Relaxed surfaces of Tl3In5O16H16F8 (P-1)

Miller indices refer to the conventional cell with roughly a = 7.9 Å, b = 8.0 Å, c = 8.2 Å, alpha = 90.0°, beta = 90.0°, gamma = 90.0°. A slab's termination, or an adsorbate's site, needn't be the most stable one. Unless it was free, the lattice is the bulk crystal's, which may come from another functional.

A (1-10) slab (16 F, 32 H, 10 In, 32 O and 6 Tl atoms), relaxed in r2SCAN+rVV10 with the first 37 atoms held:
96
Lattice="8.0724 0 0 0.099 11.2201 0 0 0 24.9038" pbc="T T F"
O 7.403 1.905 10.217
F 5.993 5.818 10.397
F 1.967 0.218 10.481
H 4.508 2.591 10.848
H 0.605 8.241 10.874
In 3.995 0.054 11.105
In 8.031 0.054 11.105
In 4.045 5.664 11.105
Tl 8.081 5.664 11.105
H 7.484 3.088 11.335
H 3.581 8.738 11.362
F 6.122 11.111 11.728
F 2.096 5.511 11.812
O 7.414 3.798 12.024
O 0.686 9.424 11.993
O 4.61 3.819 12.054
H 5.588 3.834 12.077
O 3.511 9.431 12.055
H 1.666 9.466 12.062
H 2.411 1.129 12.826
O 0.578 1.017 12.917
O 3.386 1.087 12.887
O 4.658 6.67 12.935
H 6.393 6.736 12.879
O 7.376 6.664 12.953
H 0.531 0.335 13.622
H 4.56 5.979 13.622
F 2.061 3.595 13.785
F 6.014 9.216 13.798
In 3.999 2.887 13.918
Tl 8.035 2.887 13.918
In 4.049 8.497 13.918
Tl 8.085 8.497 13.918
F 2.083 7.777 14.038
F 5.938 2.178 14.051
H 7.467 5.438 14.214
H 3.537 11.015 14.214
H 4.325 1.108 6.61
H 7.931 6.672 6.75
O 4.992 1.716 6.941
O 0.654 7.209 6.868
H 6.594 1.272 7.094
H 2.568 6.734 7.139
O 7.556 1.106 7.321
O 3.475 6.651 7.479
F 2.268 2.519 7.808
F 5.991 8.214 7.81
F 2.276 9.421 7.99
F 6.128 3.892 8.242
Tl 0.145 8.634 8.23
Tl 0.064 2.825 8.275
In 4.24 2.97 8.343
In 4.022 8.381 8.42
H 7.649 11.153 8.448
H 3.495 5.478 8.519
O 0.725 4.57 9.224
H 1.718 4.577 9.211
O 3.473 4.729 9.22
H 5.635 10.247 9.241
O 7.593 10.418 9.15
O 4.676 10.144 9.377
H 6.424 1.841 10.138
O 4.575 1.899 10.148
O 0.657 7.542 10.162
H 2.434 7.458 10.223
O 3.418 7.529 10.286
O 0.681 10.356 14.837
O 4.622 4.736 14.879
O 7.396 4.772 14.926
H 1.659 10.261 14.923
O 3.446 10.316 14.888
H 5.602 4.678 14.952
H 2.413 2.046 15.829
O 3.394 1.983 15.774
O 4.584 7.656 15.848
O 0.544 2.167 15.918
H 6.486 7.686 15.947
O 7.47 7.66 15.966
In 4.01 5.835 16.594
F 1.919 6.486 16.626
H 4.613 8.466 16.556
In 3.953 0.124 16.669
Tl 8.004 0.406 16.716
In 8.009 5.772 16.661
F 5.755 1.09 16.96
H 0.601 3.289 16.961
H 7.779 9.232 17.176
H 3.632 3.501 17.383
F 6.046 5.669 17.419
O 4.738 9.565 17.421
F 2.126 0.233 17.602
O 0.737 4.093 17.59
H 1.768 4.189 17.687
O 3.26 4.331 17.719
H 5.679 9.684 17.667
O 7.479 9.983 17.72

A (110) slab (16 F, 32 H, 10 In, 32 O and 6 Tl atoms), relaxed in r2SCAN+rVV10 with the first 36 atoms held:
96
Lattice="8.0724 0 0 -0.0823 11.2535 0 0 0 24.8604" pbc="T T F"
H 4.453 2.412 10.703
H 0.432 8.038 10.736
F 1.868 4.897 10.823
F 5.804 10.439 10.833
In 3.896 5.518 10.992
In 7.932 5.518 10.992
In 3.855 11.145 10.992
Tl 7.891 11.145 10.992
F 1.988 0.598 11.152
H 7.36 2.999 11.249
F 5.924 6.14 11.162
H 3.339 8.625 11.282
O 7.314 3.697 11.937
O 4.505 3.726 12.008
O 0.523 9.287 11.974
O 3.242 9.305 11.98
H 1.507 9.361 12.047
H 5.48 3.786 12.051
O 4.503 0.823 12.847
H 5.481 0.846 12.832
H 1.468 6.458 12.81
O 3.313 6.451 12.845
O 7.307 0.793 12.868
O 0.488 6.388 12.852
F 1.953 2.552 13.087
F 5.816 8.192 13.077
H 3.383 5.751 13.532
H 7.376 0.097 13.571
In 3.892 2.678 13.797
Tl 7.928 2.678 13.797
In 3.851 8.305 13.797
Tl 7.887 8.305 13.797
H 0.407 5.258 14.023
H 4.319 10.858 14.063
F 5.831 2.804 14.508
F 1.885 8.417 14.518
H 3.761 0.964 6.56
O 3.136 1.604 6.911
O 7.398 6.85 7.048
H 1.574 1.219 7.127
H 5.548 6.724 7.206
O 0.607 1.057 7.357
F 5.89 2.764 7.406
F 2.111 8.456 7.369
O 4.634 6.623 7.534
H 7.624 6.095 7.621
Tl 8 8.464 8.131
F 5.828 9.25 8.083
Tl 8.003 2.78 8.225
In 3.958 2.864 8.254
In 3.955 8.365 8.326
H 0.425 11.072 8.302
F 2.005 3.64 8.389
H 4.564 5.444 8.447
H 6.395 4.626 9.03
O 7.388 4.659 9.036
O 0.478 10.306 8.979
H 2.418 10.307 8.985
O 4.581 4.664 9.133
O 3.377 10.219 9.141
H 6.271 1.648 9.987
O 4.493 1.743 9.989
O 0.462 7.341 10.044
H 2.279 7.283 10.015
O 7.248 1.755 10.1
O 3.26 7.351 10.09
O 0.513 4.533 14.693
H 2.261 4.474 14.721
O 3.25 4.532 14.735
O 4.432 10.125 14.7
H 6.225 10.114 14.791
O 7.211 10.21 14.78
O 3.26 1.529 15.542
O 7.169 7.205 15.635
H 2.294 1.623 15.664
H 6.177 7.229 15.67
O 4.429 7.403 15.705
O 0.407 1.758 15.824
H 4.374 8.136 16.402
H 0.341 2.507 16.485
In 3.644 5.617 16.531
In 3.796 11.03 16.5
Tl 7.843 5.466 16.612
F 1.768 6.546 16.594
In 7.7 11.212 16.617
F 5.781 0.716 16.672
F 1.713 10.734 16.827
F 5.622 5.081 16.922
O 4.34 9.373 17.524
O 0.349 3.795 17.632
H 1.303 3.977 17.864
H 5.245 9.503 17.869
O 2.923 4.468 18.034
O 7.122 10.041 18.129
H 3.595 3.872 18.377
H 7.851 9.5 18.45

A (001) slab (16 F, 32 H, 10 In, 32 O and 6 Tl atoms), relaxed in r2SCAN+rVV10 with the first 44 atoms held:
96
Lattice="7.9077 0 0 -0.0236 7.9839 0 0 0 30.5597" pbc="T T F"
H 0.412 5.968 11.51
H 1.917 3.371 11.563
O 1.925 3.291 12.543
O 0.505 5.966 12.494
O 1.881 0.674 12.551
H 1.889 1.663 12.621
O 3.243 5.942 12.57
H 2.262 5.952 12.606
In 3.849 3.983 13.194
Tl 7.803 3.983 13.194
Tl 3.838 7.975 13.194
Tl 7.791 7.975 13.194
O 4.456 2.025 13.818
H 5.437 2.015 13.782
O 5.774 4.676 13.845
H 5.81 6.303 13.767
O 5.818 7.292 13.837
O 7.194 2 13.894
H 5.782 4.596 14.825
H 7.287 1.999 14.878
F 3.268 4.303 15.196
F 0.463 4.409 15.272
F 0.471 7.585 15.288
F 3.221 7.562 15.284
H 4.291 2.006 15.649
H 5.785 7.353 15.663
O 4.353 1.993 16.625
O 7.18 1.989 16.612
O 5.78 7.325 16.641
H 6.205 1.98 16.699
O 5.781 4.623 16.671
H 5.774 5.604 16.741
In 3.803 3.979 17.23
In 7.757 3.979 17.23
In 3.791 7.971 17.23
In 7.745 7.971 17.23
H 1.832 2.354 17.719
O 1.827 0.633 17.819
O 1.825 3.335 17.789
O 0.426 5.969 17.848
H 1.402 5.978 17.761
O 3.254 5.965 17.835
H 1.822 0.605 18.797
H 3.315 5.952 18.811
F 3.382 7.784 7.134
F 1.105 4.53 7.432
H 4.099 2.038 7.521
H 5.839 7.479 7.504
H 6.395 2.043 8.351
O 4.385 2.09 8.446
O 7.357 2.008 8.507
O 5.907 7.39 8.465
O 5.88 4.619 8.646
H 5.878 5.596 8.572
In 0.03 4.027 9.031
In 3.867 0.021 9.052
In 7.779 0.107 9.266
In 3.983 3.996 9.299
H 1.446 6.109 9.611
O 1.878 0.671 9.726
H 1.998 2.402 9.716
O 3.36 5.995 9.73
O 0.473 6.109 9.743
O 2.021 3.38 9.844
H 1.922 0.608 10.707
H 3.396 6.026 10.711
F 4.384 0.428 11.025
F 7.37 3.624 11.043
F 7.08 0.472 11.162
F 4.589 3.633 11.265
F 4.461 0.477 19.139
F 7.204 0.362 19.238
F 7.182 3.593 19.225
F 4.349 3.717 19.276
H 1.838 3.279 19.385
H 0.279 5.918 19.628
O 1.871 3.14 20.369
O 1.846 0.623 20.531
H 1.846 1.641 20.521
O 0.418 5.935 20.612
H 2.199 6.033 20.729
O 3.182 5.998 20.67
Tl 3.82 0.085 21.221
Tl 0.006 3.963 21.318
In 3.632 3.981 21.273
Tl 7.758 0.011 21.36
H 5.678 6.357 21.888
O 5.704 7.352 21.929
O 4.275 2.084 22.013
O 5.623 4.657 21.961
H 5.232 2.102 22.2
O 7.268 2.15 22.24
F 2.013 4.274 22.645
H 5.642 4.513 22.916
H 7.822 1.969 23.021
F 0.797 7.964 23.207

A (001) slab (16 F, 32 H, 10 In, 32 O and 6 Tl atoms), relaxed in r2SCAN+rVV10 with the first 44 atoms held:
96
Lattice="7.9077 0 0 -0.0236 7.9839 0 0 0 30.6322" pbc="T T F"
H 1.917 3.371 11.639
H 0.412 5.968 11.586
O 1.881 0.674 12.627
O 1.925 3.291 12.619
O 3.243 5.942 12.646
O 0.505 5.966 12.57
H 1.889 1.663 12.697
H 2.262 5.952 12.682
In 3.849 3.983 13.27
Tl 7.803 3.983 13.27
Tl 3.838 7.975 13.27
Tl 7.791 7.975 13.27
H 5.81 6.303 13.843
O 4.456 2.025 13.894
H 5.437 2.015 13.858
O 5.774 4.676 13.921
O 5.818 7.292 13.913
O 7.194 2 13.97
H 5.782 4.596 14.901
H 7.287 1.999 14.954
F 3.268 4.303 15.272
F 0.463 4.409 15.348
F 0.471 7.585 15.364
F 3.221 7.562 15.36
H 4.291 2.006 15.725
H 5.785 7.353 15.74
O 4.353 1.993 16.701
O 7.18 1.989 16.688
O 5.781 4.623 16.747
O 5.78 7.325 16.717
H 6.205 1.98 16.775
H 5.774 5.604 16.817
In 3.803 3.979 17.306
In 7.757 3.979 17.306
In 3.791 7.971 17.306
In 7.745 7.971 17.306
H 1.832 2.354 17.795
H 1.402 5.978 17.837
O 1.827 0.633 17.895
O 1.825 3.335 17.865
O 0.426 5.969 17.924
O 3.254 5.965 17.911
H 1.822 0.605 18.873
H 3.315 5.952 18.887
F 3.14 4.18 7.336
H 3.886 2.053 7.571
H 5.861 7.33 7.556
F 1.889 7.656 7.84
H 6.418 1.847 8.364
O 4.263 1.878 8.448
O 7.379 1.9 8.52
O 5.88 7.343 8.523
H 5.902 5.509 8.737
O 5.893 4.527 8.79
In 0.071 7.927 9.139
In 3.854 3.938 9.185
In 3.663 7.959 9.167
In 7.771 3.821 9.345
H 1.492 5.844 9.591
O 0.508 5.86 9.648
O 3.324 5.963 9.797
H 1.87 2.33 9.881
O 1.847 3.333 9.878
O 1.86 0.743 10.051
H 3.435 5.985 10.771
H 1.857 0.656 11.032
F 7.236 0.129 11.108
F 4.434 0.332 11.108
F 4.372 3.629 11.243
F 7.157 3.338 11.271
F 4.321 0.296 19.309
F 7.136 0.309 19.278
F 7.185 3.531 19.307
F 4.47 3.573 19.276
H 1.825 3.403 19.633
H 0.273 5.984 19.66
O 1.774 0.713 20.462
H 1.795 1.7 20.581
O 1.874 3.296 20.618
O 0.393 5.954 20.647
O 3.153 5.831 20.847
H 2.165 5.831 20.853
In 3.826 3.863 21.205
Tl 7.737 3.952 21.383
Tl 7.768 7.938 21.422
Tl 3.566 7.955 21.463
H 5.623 6.399 22.024
O 5.64 7.38 22.015
O 4.211 2.023 22.124
O 5.61 4.623 22.063
O 7.139 1.909 22.19
H 5.176 1.936 22.262
F 1.688 7.563 22.789
H 5.7 4.427 23.006
H 7.534 2.047 23.068
F 0.361 4.122 23.388

A (001) slab (24 F, 48 H, 15 In, 48 O and 9 Tl atoms), relaxed in r2SCAN+rVV10 with the first 56 atoms held:
144
Lattice="7.9077 0 0 -0.0236 7.9839 0 0 0 38.6316" pbc="T T F"
H 5.782 4.596 14.825
H 7.287 1.999 14.878
F 3.268 4.303 15.196
F 0.463 4.409 15.272
F 0.471 7.585 15.288
F 3.221 7.562 15.284
H 4.291 2.006 15.649
H 5.785 7.353 15.663
O 4.353 1.993 16.625
O 7.18 1.989 16.612
O 5.78 7.325 16.641
H 6.205 1.98 16.699
O 5.781 4.623 16.671
H 5.774 5.604 16.741
In 3.803 3.979 17.23
In 7.757 3.979 17.23
In 3.791 7.971 17.23
In 7.745 7.971 17.23
H 1.832 2.354 17.719
O 1.827 0.633 17.819
O 1.825 3.335 17.789
O 0.426 5.969 17.848
H 1.402 5.978 17.761
O 3.254 5.965 17.835
H 1.822 0.605 18.797
H 3.315 5.952 18.811
F 4.385 0.396 19.176
F 7.135 0.373 19.172
F 7.144 3.549 19.188
F 4.338 3.655 19.264
H 1.824 3.362 19.635
H 0.32 5.959 19.582
O 1.788 0.666 20.623
O 1.832 3.282 20.615
O 3.151 5.933 20.642
O 0.412 5.957 20.566
H 1.796 1.655 20.693
H 2.17 5.943 20.678
In 3.757 3.975 21.266
Tl 7.711 3.975 21.266
Tl 3.745 7.967 21.266
Tl 7.699 7.967 21.266
H 5.718 6.294 21.839
O 4.363 2.016 21.89
H 5.344 2.006 21.854
O 5.682 4.667 21.917
O 5.726 7.283 21.909
O 7.102 1.992 21.966
H 5.69 4.587 22.897
H 7.194 1.99 22.95
F 3.176 4.294 23.268
F 0.37 4.4 23.344
F 0.378 7.576 23.36
F 3.129 7.553 23.356
H 4.199 1.997 23.721
H 5.692 7.345 23.735
F 3.351 7.772 7.099
H 4.044 2.051 7.501
F 1.204 4.433 7.474
H 5.812 7.466 7.485
H 6.359 2.04 8.339
O 4.336 2.087 8.424
O 5.873 7.381 8.447
O 7.321 1.997 8.495
O 5.865 4.596 8.646
H 5.859 5.572 8.569
In 3.828 0.01 9.018
In 0.02 4.003 9.024
In 7.738 0.097 9.26
In 3.953 3.981 9.302
H 1.417 6.096 9.572
O 1.84 0.652 9.702
O 3.334 5.984 9.704
O 0.443 6.089 9.697
H 1.975 2.384 9.754
O 1.999 3.359 9.904
H 1.889 0.585 10.684
H 3.376 6.018 10.686
F 4.365 0.439 10.981
F 7.341 3.59 11.029
F 7.055 0.427 11.166
F 4.57 3.628 11.269
H 0.383 5.972 11.46
H 1.921 3.36 11.564
O 0.515 5.965 12.444
O 1.865 0.665 12.488
H 2.258 5.949 12.549
O 3.246 5.932 12.515
H 1.878 1.662 12.59
O 1.93 3.271 12.565
Tl 3.839 7.976 13.147
In 3.836 3.979 13.21
Tl 7.792 3.971 13.158
Tl 7.795 7.958 13.204
O 4.45 2.012 13.823
H 5.439 1.998 13.782
O 5.768 4.679 13.841
H 5.794 6.287 13.765
O 5.805 7.283 13.842
O 7.172 1.991 13.89
O 4.281 1.979 24.7
O 7.072 1.961 24.714
O 5.695 4.617 24.724
O 5.688 7.299 24.719
H 6.088 1.952 24.787
H 5.692 5.606 24.799
In 3.731 3.974 25.295
In 7.649 3.958 25.308
In 7.647 7.947 25.326
In 3.701 7.956 25.299
H 1.749 2.303 25.638
O 1.741 3.291 25.719
O 1.738 0.613 25.85
H 1.306 5.959 25.864
O 3.156 5.954 25.926
O 0.325 5.944 25.954
H 1.741 0.563 26.838
H 3.244 5.939 26.904
F 4.372 0.438 27.215
F 7.114 0.341 27.333
F 7.085 3.546 27.293
F 4.287 3.69 27.328
H 1.764 3.231 27.373
H 0.206 5.881 27.698
O 1.798 3.11 28.357
H 1.772 1.596 28.531
O 1.769 0.581 28.557
O 0.344 5.887 28.685
O 3.098 5.948 28.766
H 2.113 5.981 28.815
Tl 3.729 0.033 29.296
In 3.555 3.92 29.313
Tl 7.843 3.904 29.362
Tl 7.673 7.945 29.438
H 5.608 6.318 29.945
O 5.551 4.591 30.004
O 5.632 7.31 29.997
O 4.192 2.032 30.077
H 5.146 2.049 30.265
O 7.232 2.095 30.322
F 1.927 4.152 30.687
H 5.567 4.449 30.96
H 7.802 1.953 31.097
F 0.853 7.849 31.218
